Relaxed structures: amorphous Ta75Ti14Hf11 oxide

A learned potential made each cell by melting and quenching, and DFT then relaxed it at 0 K.

A cell of the glass, with its volume free (Hf3O69Ta22Ti4), relaxed in r2SCAN+rVV10:
98
Lattice="10.9646 0 0 0 10.9646 0 0 0 10.9646" pbc="T T T"
O 8.285 3.557 0.378
O 2.271 9.814 0.43
O 0.295 2.916 0.583
Ta 8.226 5.717 0.697
O 10.144 9.979 0.743
O 10.176 5.198 0.991
O 4.573 8.361 0.989
O 5.154 2.31 1.053
O 9.35 1.304 1.309
O 7.171 7.125 1.292
O 0.816 7.447 1.388
Ta 2.766 8.059 1.351
Ta 9.772 3.179 1.61
Ta 6.317 8.898 1.724
O 5.557 10.721 1.981
O 3.191 6.435 2.309
O 8.112 4.649 2.418
O 8.047 9.586 2.351
O 2.069 3.785 2.46
Ta 9.641 10.544 2.533
O 3.052 1.354 2.574
Ta 4.96 1.301 2.737
O 0.584 0.611 2.936
O 5.014 4.349 2.916
O 2.545 9.105 3.012
O 10.527 3.153 3.366
Ta 3.226 4.923 3.383
Ta 1.581 2.204 3.534
O 5.768 8.423 3.453
O 6.499 2.183 3.634
O 10.634 9.395 3.721
O 8.912 0.822 3.778
Ta 6.72 4.418 3.809
O 6.781 6.188 4.217
Ta 1.414 10.042 4.15
O 4.754 0.396 4.457
O 1.874 5.469 4.62
O 3.185 2.991 4.687
O 8.116 3.507 4.864
O 1.973 0.753 5.001
O 9.73 5.492 5.006
O 4.159 6.289 5.029
Ti 5.598 7.472 5.026
Ta 7.736 1.422 5.116
O 0.845 2.8 5.358
Ta 10.031 3.543 5.472
O 5.589 4.123 5.47
O 7.123 10.642 5.488
O 1.599 9.158 5.772
O 4.782 8.927 5.951
O 9.244 1.916 6.232
Ta 5.247 10.712 6.163
Ta 2.704 5.884 6.305
O 6.267 1.797 6.497
Ta 2.577 2.177 6.483
Ti 10.071 6.182 6.588
O 0.924 6.6 6.615
O 6.563 7.086 6.591
O 3.66 0.602 6.846
O 2.466 4.232 6.931
O 10.411 4.403 7.098
Ta 5.609 3.485 7.176
O 10.166 8.256 7.166
Hf 1.277 8.42 7.597
O 7.287 4.259 7.782
O 1.342 2.105 7.926
O 3.998 2.751 7.882
O 4.937 5.336 7.866
O 2.926 7.151 7.853
O 8.8 6.309 7.992
O 6.095 10.481 8.041
Ta 6.724 6.36 8.281
O 2.078 9.989 8.588
O 7.43 8.088 8.922
Ta 9.281 8.123 8.897
O 9.868 2.765 9.188
O 9.474 9.977 9.154
O 6.056 2.409 9.26
O 0.337 7.667 9.341
Hf 7.948 3.187 9.438
Ti 3.852 6.223 9.397
Ta 0.716 2.932 9.59
O 5.345 7.075 9.567
Ta 6.24 0.187 9.707
O 0.959 4.808 9.812
O 7.989 1.084 9.908
O 4.307 0.472 10.027
O 7.352 5.281 10.024
Ta 2.348 0.079 10.06
O 0.472 0.772 10.072
O 2.434 2.131 10.33
Hf 4.332 2.767 10.316
O 4.023 4.677 10.333
Ti 9.713 0.25 10.482
O 2.493 6.952 10.619
O 9.41 7.029 10.64
O 6.67 9.778 10.838
Ta 0.43 6.445 10.85

A cell of the glass, with its volume free (Hf3O69Ta22Ti4), relaxed in r2SCAN+rVV10:
98
Lattice="10.8573 0 0 0 10.8573 0 0 0 10.8573" pbc="T T T"
O 0.266 4.47 0.134
Ta 8.302 6.871 0.113
O 6.446 3.605 0.201
O 10.349 9.853 0.193
O 3.525 3.159 0.413
O 2.285 9.971 0.431
Ti 2.684 6.646 0.453
O 7.028 10.743 0.774
O 3.767 8.017 1.02
O 9.845 6.642 1.138
O 4.228 0.41 1.242
O 9.835 1.569 1.188
O 4.467 5.687 1.296
O 7.041 5.902 1.266
Hf 5.713 7.437 1.727
O 1.666 1.219 1.854
Ta 10.716 5.041 1.918
O 1.636 6.264 1.931
Ta 3.385 2.111 1.957
Ti 7.227 3.869 2.035
O 8.97 4.294 2.104
O 7.79 8.316 2.085
Ta 3.223 9.67 2.071
Ta 6.038 0.406 2.236
O 5.258 9.403 2.424
O 5.227 2.175 2.493
O 0.519 3.382 2.636
O 7.545 1.963 2.701
O 1.455 9.134 2.658
Ta 0.016 1.566 2.789
O 9.376 0.093 3.326
O 3.036 3.311 3.4
O 6.494 4.455 3.493
O 10.263 8.166 3.522
Ta 8.719 9.12 3.457
O 3.418 0.184 3.575
O 3.31 8.07 3.646
Ta 1.247 7.489 3.657
O 0.17 5.729 3.812
O 5.868 6.952 3.756
O 6.877 10.723 3.979
O 0.823 0.563 4.241
O 9.78 2.518 4.403
Ta 8.185 1.488 4.497
O 3.223 5.818 4.783
O 8.488 4.937 4.939
Ta 4.553 7.318 4.919
O 7.957 8.535 5.078
Ta 2.398 0.416 5.221
Ta 3.076 3.979 5.195
O 5.062 3.63 5.367
Ta 10.263 4.57 5.51
Ta 6.704 4.65 5.489
O 1.268 7.833 5.47
O 7.138 2.612 5.596
O 1.249 3.89 5.552
O 3.393 1.954 5.673
O 5.251 8.784 5.889
O 8.369 0.275 6.014
O 2.928 9.828 6.213
Ta 6.994 9.832 6.154
O 5.411 6.059 6.306
O 10.277 6.298 6.254
O 5.541 0.269 6.663
O 1.225 1.077 6.78
Hf 5.134 2.223 6.948
O 10.006 3.907 7.23
O 3.693 4.175 7.233
O 7.249 4.472 7.34
Ta 0.718 7.19 7.31
O 2.457 6.493 7.396
Hf 4.26 9.716 7.836
O 7.141 9.21 7.862
Ta 4.169 5.887 8.066
O 0.333 8.759 8.229
O 3.756 1.551 8.261
O 4.446 7.771 8.266
Ta 1.9 1.369 8.419
O 6.33 2.348 8.56
O 0.171 5.932 8.669
O 1.225 3.118 8.846
O 2.475 10.253 8.755
Ta 7.296 3.804 9.157
Ta 10.556 4.181 9.16
O 5.622 5.085 9.216
O 5.353 10.216 9.428
O 8.331 0.231 9.467
O 9.025 2.962 9.53
O 0.474 0.653 9.559
O 8.501 5.427 9.753
O 3.309 5.538 9.865
O 8.618 8.361 9.869
Ta 7.093 9.671 9.851
Ta 1.048 9.474 9.983
O 1.57 7.653 10.34
Ti 9.736 0.632 10.504
O 6.426 7.997 10.79
Ti 4.717 4.511 10.853

A cell of the glass, with its volume free (Hf4O71Ta22Ti4), relaxed in r2SCAN+rVV10:
101
Lattice="10.9508 0 0 0 10.9508 0 0 0 10.9508" pbc="T T T"
O 7.206 4.266 0.128
O 8.065 6.624 0.142
Hf 5.941 6.207 0.165
O 2.203 9.403 0.213
O 1.627 3.327 0.386
Ti 8.323 10.353 0.779
O 1.347 0.617 1.12
Ta 2.792 1.98 1.204
Ti 8.552 5.186 1.266
O 4.706 4.984 1.437
Ta 0.423 4.303 1.603
O 1.747 5.736 1.612
O 8.91 0.817 1.735
O 5.456 7.419 1.812
O 6.345 10.47 1.841
O 9.574 3.559 1.897
O 8.165 8.834 1.889
Ta 3.462 6.42 2.009
O 3.56 0.216 2.058
Ta 2.02 9.848 2.205
O 7.189 5.388 2.337
O 10.115 5.995 2.251
O 2.93 8.208 2.33
O 6.544 2.05 2.417
O 0.243 9.136 2.427
O 4.128 2.512 2.524
Ti 6.448 8.678 2.653
O 1.298 3.073 2.84
Hf 5.798 3.898 2.846
Ta 5.247 0.628 2.928
Ta 8.592 1.84 3.252
Ta 10.602 7.542 3.268
O 4.981 9.61 3.566
O 3.504 5.71 3.739
O 7.816 3.455 3.979
O 10.234 1.888 4.146
O 1.102 6.914 4.114
O 2.319 10.106 4.055
O 7.646 0.551 4.279
O 6.785 7.885 4.283
O 5.527 4.195 4.734
O 9.455 7.834 4.651
O 5.067 0.676 4.847
Ta 0.95 2.727 4.781
O 2.427 1.76 5.072
Ta 3.831 9.565 5.203
O 1.324 4.497 5.3
O 3.56 7.765 5.288
Ta 2.523 6.086 5.437
O 7.871 5.697 5.654
Ta 7.129 3.913 5.77
Ta 7.843 7.546 5.773
Ta 6.693 0.267 6.028
O 7.996 9.617 6.105
O 6.592 2.114 6.279
O 5.503 9.512 6.265
O 0.402 1.945 6.569
O 8.914 3.406 6.626
O 3.66 5.221 6.7
O 1.525 7.094 6.686
O 3.007 10.395 6.699
O 8.592 0.779 6.91
O 10.892 9.343 6.963
Hf 2.252 1.167 7.194
O 9.246 7.647 7.348
O 6.183 4.362 7.424
O 6.796 7.57 7.448
O 3.719 2.437 7.451
Ta 9.248 9.995 7.574
Ta 9.74 2.203 7.799
O 6.066 0.047 7.991
O 10.88 5.644 8.009
Ta 0.288 7.648 8.018
Ta 4.258 4.103 8.124
O 4.064 7.971 8.188
Ti 5.615 8.89 8.226
O 10.246 0.385 8.657
O 0.13 3.145 8.829
O 8.106 5.475 8.773
O 1.384 9.128 8.903
O 8.056 9.377 8.927
O 1.881 0.927 9.107
O 5.652 2.551 9.138
O 2.687 4.368 9.112
O 8.463 2.585 9.205
Ta 7.129 3.904 9.208
Ta 8.211 7.359 9.163
Ta 0.825 4.802 9.365
O 1.648 6.795 9.446
O 5.297 5.047 9.575
O 10.044 7.712 9.625
Ta 5.45 0.684 9.707
O 4.533 9.877 9.717
O 6.312 7.781 9.816
Ta 2.975 8.218 9.757
Hf 0.755 10.661 10.153
O 6.992 0.383 10.575
O 3.985 1.572 10.826
O 10.588 4.946 10.872
O 3.819 7.01 10.947
O 9.895 10.161 10.949

A cell of the glass, with its volume free (Hf3O69Ta22Ti4), relaxed in r2SCAN+rVV10:
98
Lattice="10.9609 0 0 0 10.9609 0 0 0 10.9609" pbc="T T T"
O 5.306 9.745 0.149
O 6.401 3.891 0.325
O 5.685 6.994 0.31
Ta 2.093 9.257 0.257
O 7.81 10.333 0.388
O 8.579 2.525 0.478
Ta 9.619 9.296 0.471
Ta 0.696 3.531 1.047
Ta 8.127 4.343 1.13
O 4.918 0.912 1.39
O 2.337 10.756 1.353
O 2.476 2.906 1.531
O 3.676 5.346 1.535
O 8.174 8.113 1.457
O 0.156 1.936 1.728
O 10.091 4.509 1.733
O 2.095 8.101 1.881
O 10.456 9.322 2.166
O 7.284 5.752 2.301
Hf 1.746 1.141 2.72
O 1.383 4.692 2.797
O 7.84 3.533 2.917
Ta 5.296 1.295 3.142
Hf 3.444 4.004 3.097
O 7.19 1.144 3.22
O 5.38 3.238 3.203
Ti 8.184 7.414 3.333
O 3.453 1.814 3.549
O 9.913 6.577 3.485
O 9.757 0.706 3.562
O 6.511 8.45 3.562
Ta 2.222 8.428 3.717
O 1.405 10.296 3.668
Ta 10.78 4.971 3.834
O 4.815 5.532 3.844
O 3.884 9.085 3.907
Ta 6.631 4.806 3.975
Ta 10.373 9.964 4.02
O 9.856 3.406 4.246
Ta 8.52 2.041 4.25
O 8.91 8.859 4.316
O 1.185 2.179 4.489
O 2.618 6.758 4.545
O 5.296 0.068 4.653
O 7.594 6.25 4.708
Ta 5.618 9.169 4.955
O 0.635 8.424 5.054
O 3.105 4.102 5.192
O 7.31 3.393 5.26
O 0.603 4.836 5.544
Ta 4.007 5.994 5.715
O 10.838 10.722 5.768
O 4.812 7.681 5.902
O 8.517 1.21 5.961
Ta 1.586 3.101 6.008
O 5.674 5.022 6.139
O 6.926 9.33 6.387
O 2.644 9.668 6.695
Ta 0.688 9.165 6.872
O 2.669 1.743 6.972
O 10.908 2.333 6.966
Ti 6.895 3.946 7.063
O 3.045 5.974 7.347
Hf 9.757 0.574 7.36
O 9.767 9.283 7.414
O 8.812 4.11 7.643
O 8.277 7.037 7.657
Ta 2.837 0.129 7.899
O 5.909 2.729 7.874
O 1.434 3.999 7.92
O 0.992 7.623 7.9
Ta 7.879 8.888 7.954
O 0.847 10.762 8.109
O 4.679 0.127 8.428
Ti 10.524 3.464 8.435
Ta 1.469 5.847 8.488
O 8.206 10.779 8.616
O 6.794 4.899 8.741
O 10.527 5.454 8.707
Ti 8.564 5.657 8.778
O 9.439 1.935 8.939
O 6.371 8.552 9.073
Ta 5.547 3.434 9.678
O 4.396 4.959 9.65
O 2.803 10.658 9.887
O 8.638 8.334 9.983
O 6.452 1.406 10.113
O 4.065 2.303 10.104
O 0.299 3.353 10.204
Ta 8.42 1.003 10.347
O 2.001 5.81 10.25
Ta 4.73 0.476 10.377
O 3.309 8.018 10.472
O 8.584 5.462 10.618
O 0.394 8.77 10.633
O 10.061 0.097 10.856
Ta 3.925 6.234 10.942
Ta 6.755 8.521 10.952

A cell of the glass, with its volume free (Hf3O69Ta22Ti4), relaxed in r2SCAN+rVV10:
98
Lattice="10.7391 0 0 0 10.7391 0 0 0 10.7391" pbc="T T T"
Hf 8.36 2.541 0.071
O 5.362 9.892 0.098
Ta 0.429 0.763 0.217
O 6.811 1.241 0.515
O 1.343 7.008 0.688
Ta 5.486 7.051 0.822
O 10.311 2.394 1.078
Ta 10.39 6.092 1.128
O 10.629 10.075 1.17
O 6.437 5.585 1.345
O 2.776 9.63 1.258
O 3.851 5.837 1.388
O 9.607 7.673 1.683
O 7.808 3.36 1.814
O 8.204 9.928 1.884
O 1.538 1.242 1.988
O 5.687 8.262 2.13
Hf 6.298 10.234 2.089
O 4.543 0.577 2.391
O 0.038 4.769 2.402
O 2.391 3.764 2.513
Ta 0.647 2.938 2.764
Ta 9.769 9.302 2.797
Ta 2.757 10.548 2.907
O 5.077 3.339 2.976
Ta 6.963 4.542 2.972
O 8.401 5.746 3.193
Ta 3.658 5.01 3.273
O 1.008 9.666 3.436
O 6.882 1.12 3.48
O 5.38 5.617 3.748
O 2.589 6.502 3.692
Ti 5.224 1.749 3.805
O 9.779 2.741 3.817
O 3.336 9.016 3.848
O 10.716 7.536 3.896
O 9.396 0.016 4.097
O 8.418 8.528 4.143
O 6.153 9.732 4.217
O 3.375 1.034 4.424
Ta 1.769 8.065 4.504
O 1.372 2.489 4.591
O 7.298 3.652 4.742
Ta 9.08 6.757 4.746
Ta 7.723 10.376 4.937
O 3.146 4.308 5.12
O 9.739 5.031 5.419
O 7.239 6.547 5.378
Ta 9.087 3.273 5.491
O 4.976 2.288 5.701
Ta 2.832 2.337 5.768
O 1.41 6.711 6.034
O 1.851 9.27 5.984
O 7.548 1.423 6.109
O 4.082 6.541 6.406
O 9.607 7.609 6.383
O 9.905 2.065 6.725
Ta 2.576 5.426 6.693
Ta 5.986 6.389 6.68
O 8.12 9.793 6.744
O 1.07 4.043 6.972
Ta 6.417 2.799 7.076
O 2.449 1.122 7.186
O 8.059 3.866 7.243
O 5.657 4.546 7.166
O 5.96 8.178 7.359
O 3.334 3.504 7.478
Ta 1.759 10.008 7.699
O 10.693 10.438 7.716
Hf 8.941 0.665 7.798
Ti 10.501 7.492 7.92
O 7.392 6.331 8.113
O 5.173 2.019 8.389
O 10.246 5.719 8.36
O 1.324 8.246 8.429
O 3.62 9.641 8.379
O 2.335 5.712 8.616
Ta 7.391 8.393 8.619
O 7.45 1.835 8.729
Ta 0.533 4.101 8.795
Ti 8.327 4.938 8.977
O 9.242 8.251 8.995
O 7.149 10.194 9.074
Ta 3.402 2.596 9.16
O 9.626 3.393 9.271
O 1.489 2.453 9.453
Ti 6.01 0.777 9.734
O 1.719 10.576 9.813
O 9.586 0.893 9.897
O 7.201 4.015 9.922
O 3.993 0.998 10.172
O 3.622 4.093 10.2
O 6.654 7.678 10.2
O 3.831 7.572 10.324
Ta 3.564 9.697 10.251
O 0.997 4.802 10.583
O 9.108 5.603 10.645
Ta 2.646 5.924 10.562

A cell of the glass, with its volume free (Hf3O71Ta22Ti5), relaxed in r2SCAN+rVV10:
101
Lattice="11.0398 0 0 0 11.0398 0 0 0 11.0398" pbc="T T T"
O 2.363 7.574 0.025
O 4.295 9.571 0.097
Ti 2.224 3.461 0.479
O 5.85 5.033 0.508
O 1.444 5.258 0.464
Ti 10.597 9.584 0.738
O 3.675 2.22 0.808
Ta 7.429 3.786 0.934
O 1.417 10.781 1.074
O 6.472 2.307 1.427
O 6.024 7.592 1.38
O 9.201 3.805 1.521
O 4.927 0.294 1.606
O 0.531 8.231 1.55
Hf 8.008 8.465 1.631
O 9.046 6.757 1.934
O 3.367 6.282 2.026
Ta 1.538 6.747 1.959
Ta 5.003 9.247 1.955
O 9.426 9.759 2.095
O 1.887 3.448 2.382
O 7.265 4.933 2.545
Hf 5.244 5.922 2.527
Ta 4.768 2.106 2.61
O 6.666 9.972 2.635
O 4.62 3.917 2.745
O 3.273 9.599 2.663
O 0.252 1.128 2.87
O 0.21 5.453 2.871
Ta 1.928 10.968 2.857
Ta 9.194 5.253 2.977
O 3.178 1.28 3.379
O 4.971 7.885 3.486
O 1.663 7.475 3.742
O 8.487 0.725 3.849
Ta 1.053 3.936 3.931
O 7.677 8.234 3.914
O 10.015 3.451 3.968
O 5.896 1.775 4.149
O 0.912 10.026 4.123
Ta 10.131 1.55 4.204
O 5.804 5.71 4.471
Ta 7.539 10.136 4.511
O 9.13 5.853 4.754
O 2.152 4.997 4.925
O 0.928 2.369 5.1
Ta 6.142 7.426 5.062
Ta 1.422 8.538 5.307
O 5.902 9.53 5.343
O 3.037 9.715 5.606
O 9.035 9.658 5.615
Ta 6.378 2.157 5.942
O 0.153 7.034 5.987
O 10.159 0.955 6.057
O 7.232 0.424 6.156
O 7.582 3.545 6.151
O 7.589 7.25 6.317
O 2.586 7.416 6.36
O 4.707 2.681 6.578
Ta 9.323 6.695 6.579
O 5.035 7.516 6.602
O 0.488 9.513 6.74
O 0.346 4.39 6.789
Ta 1.718 5.76 6.802
Ta 4.308 9.251 6.87
Hf 0.342 2.387 7.112
Ti 9.988 10.258 7.087
O 3.277 4.962 7.448
O 4.957 10.988 7.431
O 8.886 5.318 7.742
O 2.202 2.433 7.894
O 9.464 8.157 7.896
O 6.934 1.999 8.016
Ta 6.711 0.014 8.237
O 9.643 2.775 8.17
Ta 3.838 3.265 8.199
Ta 8.05 3.632 8.164
O 0.18 0.637 8.309
O 6.518 9.129 8.304
O 5.789 4.455 8.427
O 3.317 8.958 8.462
O 8.61 10.495 8.539
O 1.321 6.285 8.66
Ta 8.115 8.614 9.404
O 4.573 2.122 9.484
O 7.343 6.842 9.509
O 4.275 6.618 9.639
Ta 5.857 5.739 9.767
O 2.815 0.173 9.945
O 6.178 0.309 10.012
O 3.155 4.217 10.003
Ti 2.442 6.024 10.01
O 0.89 9.583 9.988
Ta 0.76 0.541 10.086
O 7.755 3.961 10.068
Ti 2.687 9.171 10.124
O 1.111 2.368 10.691
Ta 4.466 0.676 10.778
O 9.506 8.426 10.821
O 10.203 0.244 10.943
O 7.237 9.245 10.941
